Relaxed structures: Fm-3m VN(100) on Pnma YAlO3(001)

9 cells of VN(100) on 2 of YAlO3(001), with [02-1] along [110]; the film is strained by +4.5% and −1.1% in the plane and −0.7% along its normal. The learned potential PET-MAD placed the film on the substrate, for up to three pairs of terminations. DFT then relaxed up to 6 Å on each side of the interface, with the rest of the substrate held and the rest of the film rigid, and the same atoms of each slab alone.

The interface (28 Al, 54 N, 84 O, 54 V and 28 Y atoms), relaxed in r2SCAN+rVV10:
248
Lattice="5.3082 7.3587 0 -5.3082 7.3587 0 0 0 43.2" pbc="T T F"
O 1.718 3.551 6.957
O -3.591 7.488 6.959
O 1.717 7.488 6.959
O 1.718 10.91 6.957
O 0.017 5.519 7.499
O 0.017 12.878 7.499
Y -2.881 5.521 7.765
Y 2.428 5.521 7.765
Y -2.543 9.202 7.794
Y 2.765 9.202 7.794
Al 0.158 3.725 7.921
Al -5.151 7.313 7.922
Al 0.158 7.313 7.922
Al 0.158 11.084 7.921
O -0.21 1.84 7.991
O -0.21 9.199 7.991
O -1.521 3.954 8.884
O -1.52 7.083 8.886
O 3.788 7.083 8.886
O -1.521 11.312 8.884
O 1.081 3.957 9.475
O -4.226 7.078 9.473
O 1.082 7.078 9.473
O 1.081 11.316 9.475
O -2.796 9.198 10.006
O 2.512 9.198 10.006
Al -2.644 3.677 10.438
Y -0.292 5.519 10.352
Al -2.644 7.36 10.438
Al 2.664 7.36 10.438
Al -2.644 11.036 10.438
Y -0.292 12.878 10.352
Y 0.253 1.84 10.492
Y 0.253 9.198 10.492
O -2.518 5.518 10.864
O 2.791 5.518 10.864
O -1.103 3.342 11.51
O -1.103 7.696 11.51
O 4.205 7.696 11.51
O -1.103 10.7 11.51
O 1.565 3.35 11.981
O -3.743 7.687 11.981
O 1.565 7.687 11.981
O 1.565 10.709 11.981
O 0.111 5.519 12.596
O 0.111 12.878 12.596
Al 0 0 13.025
Al 0 3.679 13.025
Al 0 7.359 13.025
Y -2.378 9.198 12.964
Y 2.93 9.198 12.964
Al 0 11.038 13.025
Y -2.93 5.519 13.086
Y 2.378 5.519 13.086
O -0.111 1.84 13.454
O -0.111 9.198 13.454
O -1.556 4.001 14.091
O -1.556 7.037 14.091
O 3.752 7.037 14.091
O -1.556 11.36 14.091
O 1.098 4.001 14.543
O -4.21 7.037 14.543
O 1.098 7.037 14.543
O 1.098 11.36 14.543
O -2.765 9.198 15.18
O 2.543 9.198 15.18
Y -0.276 5.519 15.548
Y -0.276 12.878 15.548
Al -2.654 3.679 15.609
Al 2.654 3.679 15.609
Al -2.654 7.359 15.609
Al 2.654 7.359 15.609
Y 0.276 1.84 15.67
Y 0.276 9.198 15.67
O -2.543 5.519 16.038
O 2.765 5.519 16.038
O -1.098 3.357 16.675
O -1.098 7.681 16.675
O 4.21 7.681 16.675
O -1.098 10.716 16.675
O 1.556 3.357 17.127
O -3.752 7.681 17.127
O 1.556 7.681 17.127
O 1.556 10.716 17.127
O 0.111 5.519 17.764
O 0.111 12.878 17.764
Y -2.378 9.198 18.132
Y 2.93 9.198 18.132
Al 0 0 18.193
Al 0 3.679 18.193
Al 0 7.359 18.193
Al 0 11.038 18.193
Y -2.93 5.519 18.254
Y 2.378 5.519 18.254
O -0.111 1.84 18.622
O -0.111 9.198 18.622
O 3.741 7.009 19.237
O -1.556 11.362 19.248
O -1.56 4.011 19.252
O -1.559 7.053 19.271
O 1.099 4.008 19.743
O -4.202 7.043 19.723
O 1.099 7.019 19.719
O 1.11 11.371 19.702
O 2.533 9.172 20.348
O -2.793 9.231 20.37
Y -0.26 12.891 20.703
Y 0.269 1.838 20.835
Al -2.643 3.669 20.8
Y -0.272 5.525 20.77
Al 2.649 7.332 20.795
Al -2.663 7.393 20.819
Y 0.3 9.185 20.809
Al -2.636 11.046 20.755
O -2.51 5.548 21.235
O 2.762 5.481 21.244
O -1.042 3.402 21.742
O 4.246 7.606 21.696
O -1.078 7.706 21.819
O -1.088 10.699 21.793
O 1.533 10.706 22.247
O 1.455 7.56 22.334
O -3.779 7.779 22.373
O 1.452 3.386 22.513
O 0.344 12.937 23.02
Al 0.037 11.105 23.236
O -0.045 5.502 23.292
Al 5.104 7.343 23.255
Al -0.255 3.52 23.379
Al -0.085 7.443 23.388
Y -2.334 9.343 23.43
Y 2.269 5.392 23.489
Y -2.708 5.645 23.476
Y 2.619 9.094 23.639
O -0.274 1.703 23.907
O 0.179 9.3 23.872
O -1.892 3.737 24.143
O 3.432 7.06 24.092
O -1.688 7.446 24.211
O -1.439 11.422 24.18
N 0.451 7.4 25.78
N 0.96 11.35 25.8
N -0.036 3.447 25.958
N 2.146 5.038 26.007
N -2.079 5.654 26.037
N 2.885 9.019 26.013
V -0.282 1.449 26.126
V -1.986 3.619 26.132
N 4.677 6.521 26.104
V 2.854 6.878 26.138
N -3.712 8.139 26.075
V 0.365 9.406 26.053
N -1.526 9.729 26.076
V -1.018 11.821 26.111
V -0.02 5.522 26.215
V -1.579 7.58 26.167
V 1.792 2.784 26.32
V -4.175 5.96 26.272
V 0.248 7.449 27.869
V 0.81 11.415 27.878
V -0.352 3.246 28.015
V 2.877 9.126 28.049
N -0.465 1.175 28.082
N -2.354 3.751 28.099
V 2.292 5.062 28.074
N 0.12 5.339 28.092
V -1.94 5.703 28.072
N -4.075 6.09 28.143
V 4.322 6.435 28.114
N 2.374 7.072 28.065
V -3.772 8.183 28.148
N 0.713 9.396 28.051
V -1.381 9.65 28.116
N -1.139 11.734 28.099
N 1.853 2.885 28.153
N -1.754 7.701 28.154
N 0.414 7.42 30.029
N 0.959 11.421 30.042
V -0.295 1.31 30.114
V 1.716 2.724 30.14
N -0.255 3.321 30.078
V -2.408 3.544 30.146
N 2.157 4.863 30.11
V 0.112 5.394 30.145
N -1.986 5.675 30.147
N 4.43 6.617 30.107
V 2.292 6.902 30.103
N 2.857 8.905 30.107
V -0.976 11.937 30.144
V -4.273 6.011 30.191
V -1.497 7.632 30.169
N -3.655 8.053 30.152
V 0.913 9.474 30.155
N -1.369 9.771 30.156
N -0.511 1.201 32.118
N 1.848 2.836 32.118
V -0.216 3.245 32.118
N -2.281 3.654 32.118
V 2.143 4.88 32.118
N 0.078 5.289 32.118
V -1.986 5.698 32.118
N -4.05 6.107 32.118
V 4.502 6.516 32.118
N 2.438 6.924 32.118
V 0.373 7.333 32.118
N -1.691 7.742 32.118
V -3.755 8.151 32.118
V 2.733 8.968 32.118
N 0.668 9.377 32.118
V -1.396 9.786 32.118
V 0.963 11.421 32.118
N -1.101 11.83 32.118
N -0.208 3.241 34.14
N 2.151 4.877 34.14
N -1.977 5.694 34.14
N 4.51 6.512 34.14
N 0.382 7.329 34.14
N -3.747 8.147 34.14
N 2.741 8.965 34.14
N -1.388 9.782 34.14
N 0.972 11.418 34.14
V -0.503 1.196 34.228
V 1.856 2.831 34.228
V -2.272 3.649 34.228
V 0.087 5.284 34.228
V -4.042 6.101 34.228
V 2.446 6.919 34.228
V -1.683 7.737 34.228
V 0.677 9.372 34.228
V -1.093 11.825 34.228
V -0.212 3.247 36.026
V 2.147 4.882 36.026
V -1.982 5.7 36.026
V 4.506 6.518 36.026
V 0.377 7.335 36.026
V -3.751 8.153 36.026
V 2.737 8.971 36.026
V -1.392 9.788 36.026
V 0.967 11.424 36.026
N -0.503 1.203 36.253
N 1.856 2.839 36.253
N -2.273 3.656 36.253
N 0.086 5.292 36.253
N -4.042 6.109 36.253
N 2.446 6.927 36.253
N -1.683 7.744 36.253
N 0.676 9.38 36.253
N -1.093 11.833 36.253

The strained slab of Fm-3m VN(100) alone (54 N and 54 V atoms), relaxed in r2SCAN+rVV10:
108
Lattice="5.3082 7.3587 0 -5.3082 7.3587 0 0 0 24" pbc="T T F"
N -3.796 8.441 6.74
N 4.638 6.554 6.772
N 2.752 8.957 6.837
N -1.334 9.939 6.764
N 1.088 11.519 6.81
N -2.052 5.934 6.865
N 0.313 7.481 6.922
N -0.319 3.468 6.978
N 2.236 4.982 6.958
V -0.506 1.204 7.076
V 2.061 3.019 7.098
V -2.339 3.525 7.092
V -0.2 5.615 7.13
V -3.957 6.412 7.062
V 2.708 6.96 7.102
V -1.828 8.002 7.079
V 0.609 9.488 7.104
V -0.851 11.879 7.085
V -3.667 8.258 8.819
V 4.401 6.685 8.858
V 0.241 7.399 8.927
V 2.842 9.21 8.929
V -1.352 10.045 8.907
V 0.894 11.56 8.864
N -0.434 1.291 8.989
N 1.849 2.977 8.972
V -0.393 3.278 8.954
N -2.333 3.9 8.971
V 2.178 5.047 9.024
N 0.138 5.365 9.006
V -1.875 5.967 8.955
N -4.016 6.27 8.957
N 2.402 7.102 8.985
N -1.685 8.003 8.999
N 0.695 9.495 8.983
N -1.087 12.045 9.012
N -0.232 3.416 11.008
N 2.249 4.909 11.029
V 0.262 5.475 11.04
N -1.924 5.849 11.01
N 4.471 6.658 10.978
V 2.329 6.943 11.02
N 0.435 7.535 10.993
N -3.669 8.273 10.951
N 2.788 9.106 11.001
N -1.356 9.912 10.986
N 1.017 11.679 10.964
V -0.372 1.328 11.084
V 1.738 2.839 11.058
V -2.389 3.779 11.053
V -4.167 6.439 11.099
V -1.489 7.777 11.06
V 0.784 9.661 11.055
V -0.933 11.828 11.099
N -0.513 1.361 13.024
N 1.846 2.996 13.024
V -0.218 3.405 13.024
N -2.282 3.814 13.024
V 2.141 5.04 13.024
N 0.077 5.449 13.024
V -1.987 5.858 13.024
N -4.052 6.267 13.024
V 4.5 6.676 13.024
N 2.436 7.084 13.024
V 0.372 7.493 13.024
N -1.692 7.902 13.024
V -3.757 8.311 13.024
V 2.731 9.129 13.024
N 0.667 9.537 13.024
V -1.398 9.946 13.024
V 0.962 11.581 13.024
N -1.103 11.99 13.024
N -0.209 3.401 15.046
N 2.15 5.037 15.046
N -1.979 5.854 15.046
N 4.509 6.672 15.046
N 0.38 7.49 15.046
N -3.748 8.307 15.046
N 2.74 9.125 15.046
N -1.389 9.942 15.046
N 0.97 11.578 15.046
V -0.504 1.356 15.134
V 1.855 2.991 15.134
V -2.274 3.809 15.134
V 0.085 5.444 15.134
V -4.043 6.262 15.134
V 2.445 7.079 15.134
V -1.684 7.897 15.134
V 0.675 9.532 15.134
V -1.094 11.985 15.134
V -0.214 3.407 16.931
V 2.145 5.043 16.931
V -1.983 5.86 16.931
V 4.504 6.678 16.931
V 0.376 7.495 16.931
V -3.753 8.313 16.931
V 2.735 9.131 16.931
V -1.394 9.948 16.931
V 0.966 11.584 16.931
N -0.505 1.364 17.159
N 1.854 2.999 17.159
N -2.274 3.816 17.159
N 0.085 5.452 17.159
N -4.044 6.269 17.159
N 2.444 7.087 17.159
N -1.685 7.905 17.159
N 0.675 9.54 17.159
N -1.095 11.993 17.159

The interface (28 Al, 54 N, 84 O, 54 V and 28 Y atoms), relaxed in r2SCAN+rVV10:
248
Lattice="5.3082 7.3587 0 -5.3082 7.3587 0 0 0 43.2" pbc="T T F"
O -1.916 7.465 6.794
O 3.392 7.465 6.794
O 1.704 3.605 6.882
O 1.704 10.964 6.882
O 0.145 5.619 7.395
O 0.145 12.978 7.395
Y -2.851 5.644 7.722
Y 2.457 5.644 7.722
Al -0.358 7.308 7.823
Al 4.95 7.308 7.823
Y -2.548 9.334 7.78
Y 2.76 9.334 7.78
Al 0.192 3.791 7.866
Al 0.192 11.15 7.866
O -0.114 1.831 7.988
O -0.114 9.19 7.988
O -1.508 3.99 8.752
O -1.508 11.349 8.752
O -1.44 6.945 9.177
O 3.868 6.945 9.177
O -4.115 7.127 9.208
O 1.193 7.127 9.208
O 1.087 3.94 9.448
O 1.087 11.298 9.448
O -2.738 9.215 10.008
O 2.57 9.215 10.008
Y 0.251 1.824 10.436
Al -2.646 3.687 10.45
Y -0.212 5.529 10.384
Y 0.251 9.183 10.436
Al -2.647 11.046 10.45
Y -0.212 12.888 10.384
Al -2.647 7.352 10.455
Al 2.661 7.352 10.455
O -2.558 5.495 10.897
O 2.75 5.495 10.897
O -1.076 3.365 11.477
O -1.076 10.724 11.477
O -1.124 7.72 11.575
O 4.185 7.72 11.575
O -3.788 7.678 11.92
O 1.52 7.678 11.92
O 1.568 3.343 11.984
O 1.568 10.701 11.984
O 0.111 5.519 12.602
O 0.111 12.878 12.602
Al 0 0 13.031
Al 0 3.679 13.031
Al 0 7.359 13.031
Y -2.378 9.198 12.97
Y 2.93 9.198 12.97
Al 0 11.038 13.031
Y -2.93 5.519 13.092
Y 2.378 5.519 13.092
O -0.111 1.84 13.46
O -0.111 9.198 13.46
O -1.556 4.001 14.097
O -1.556 7.037 14.097
O 3.752 7.037 14.097
O -1.556 11.36 14.097
O 1.098 4.001 14.549
O -4.21 7.037 14.549
O 1.098 7.037 14.549
O 1.098 11.36 14.549
O -2.765 9.198 15.186
O 2.543 9.198 15.186
Al -2.654 3.679 15.615
Al 2.654 3.679 15.615
Y -0.276 5.519 15.554
Al -2.654 7.359 15.615
Al 2.654 7.359 15.615
Y -0.276 12.878 15.554
Y 0.276 1.84 15.676
Y 0.276 9.198 15.676
O -2.543 5.519 16.044
O 2.765 5.519 16.044
O -1.098 3.357 16.681
O -1.098 7.681 16.681
O 4.21 7.681 16.681
O -1.098 10.716 16.681
O 1.556 3.357 17.133
O -3.752 7.681 17.133
O 1.556 7.681 17.133
O 1.556 10.716 17.133
O 0.111 5.519 17.77
O 0.111 12.878 17.77
Y -2.378 9.198 18.138
Y 2.93 9.198 18.138
Al 0 0 18.199
Al 0 3.679 18.199
Al 0 7.359 18.199
Al 0 11.038 18.199
Y -2.93 5.519 18.26
Y 2.378 5.519 18.26
O -0.111 1.84 18.628
O -0.111 9.198 18.628
O -1.569 3.999 19.268
O 3.753 7.029 19.313
O -1.556 7.115 19.299
O -1.564 11.357 19.283
O -4.237 6.941 19.674
O 1.132 7.021 19.662
O 1.125 11.415 19.722
O 1.093 3.949 19.78
O -2.744 9.153 20.359
O 2.569 9.227 20.403
Al -2.799 7.328 20.673
Y -0.371 12.83 20.749
Al -2.572 3.792 20.836
Al 2.591 7.377 20.828
Y 0.331 9.315 20.775
Y 0.189 1.853 20.851
Al -2.657 10.936 20.86
Y 0.077 5.539 21.035
O 2.612 5.487 21.258
O -2.216 5.72 21.356
O -1.05 10.682 21.767
O -1.03 3.403 21.872
O 4.087 7.675 21.931
O -3.86 7.731 22.102
O 1.059 7.697 22.123
O 1.533 10.93 22.243
O 1.524 3.274 22.469
O -0.351 12.848 23.031
Al -5.218 7.239 23.253
Al -0.071 11.008 23.317
O 0.246 5.375 23.424
Y 2.839 9.314 23.412
Al -0.065 3.543 23.519
Y 2.589 5.285 23.576
Y -2.233 5.727 23.671
O -0.111 1.637 23.942
O -1.229 7.696 23.899
Y -2.948 8.992 23.932
Al 0.553 7.715 24.055
O 0.713 9.566 24.185
O -1.696 3.77 24.279
O 2.382 7.333 24.258
O -1.621 10.952 24.288
O -3.892 6.823 24.371
N 0.297 3.457 25.968
N 2.381 5.229 26.059
N -1.742 5.839 26.121
N 4.705 6.795 26.102
N 0.575 7.541 26.075
N 2.978 9.293 26.076
V 2.91 7.302 26.243
N -3.416 8.49 26.235
N 1.105 11.717 26.161
V -0.276 1.499 26.265
V -1.704 3.859 26.272
V 0.323 5.447 26.334
V -4.047 6.541 26.328
V 0.789 9.804 26.316
V -0.989 11.921 26.33
V -1.349 7.723 26.407
N -1.1 9.906 26.401
V -2.95 10.602 26.469
V 0.044 3.593 28.093
V 2.486 5.161 28.106
V 3.195 9.167 28.052
N -2 3.89 28.247
V -1.582 5.99 28.162
V 4.872 6.889 28.192
N 2.728 7.212 28.207
V 0.487 7.521 28.157
V -3.577 8.357 28.198
V 1.094 11.563 28.172
N -0.18 1.556 28.283
N 2.158 3.125 28.333
N 0.445 5.541 28.257
N -3.726 6.323 28.28
N -1.457 8.049 28.332
N 1.045 9.533 28.256
V -0.909 10.166 28.347
N -0.826 12.209 28.29
N 2.443 5.28 30.239
N 3.08 9.231 30.235
N 0.104 3.503 30.252
V -2.152 3.795 30.323
N -1.627 5.858 30.262
V -3.638 6.432 30.304
N 4.831 6.822 30.28
N 0.622 7.592 30.258
V -1.579 7.868 30.334
N -3.427 8.496 30.278
V 1.056 9.64 30.309
N -1.065 10.038 30.328
N 1.212 11.719 30.28
V -0.975 12.095 30.34
V -0.023 1.423 30.358
V 2.22 3.281 30.357
V 0.473 5.43 30.37
V 2.613 7.397 30.353
N -0.217 1.473 32.307
N 2.142 3.108 32.307
V 0.077 3.517 32.307
N -1.987 3.925 32.307
V 2.436 5.152 32.307
N 0.372 5.561 32.307
V -1.692 5.97 32.307
N -3.756 6.378 32.307
V 4.796 6.787 32.307
N 2.731 7.196 32.307
V 0.667 7.605 32.307
N -1.397 8.014 32.307
V -3.461 8.422 32.307
V 3.026 9.24 32.307
N 0.962 9.649 32.307
V -1.102 10.058 32.307
V 1.257 11.693 32.307
N -0.807 12.102 32.307
N 0.086 3.513 34.329
N 2.445 5.148 34.329
N -1.684 5.966 34.329
N 4.804 6.783 34.329
N 0.675 7.601 34.329
N -3.453 8.419 34.329
N 3.035 9.236 34.329
N -1.094 10.054 34.329
N 1.265 11.689 34.329
V -0.209 1.467 34.417
V 2.15 3.103 34.417
V -1.978 3.92 34.417
V 0.381 5.555 34.417
V -3.748 6.373 34.417
V 2.74 7.191 34.417
V -1.389 8.008 34.417
V 0.97 9.644 34.417
V -0.799 12.097 34.417
V 0.081 3.519 36.215
V 2.441 5.154 36.215
V -1.688 5.972 36.215
V 4.8 6.789 36.215
V 0.671 7.607 36.215
V -3.457 8.425 36.215
V 3.03 9.242 36.215
V -1.098 10.06 36.215
V 1.261 11.695 36.215
N -0.21 1.475 36.442
N 2.15 3.11 36.442
N -1.979 3.928 36.442
N 0.38 5.563 36.442
N -3.748 6.381 36.442
N 2.739 7.198 36.442
N -1.389 8.016 36.442
N 0.97 9.651 36.442
N -0.799 12.104 36.442
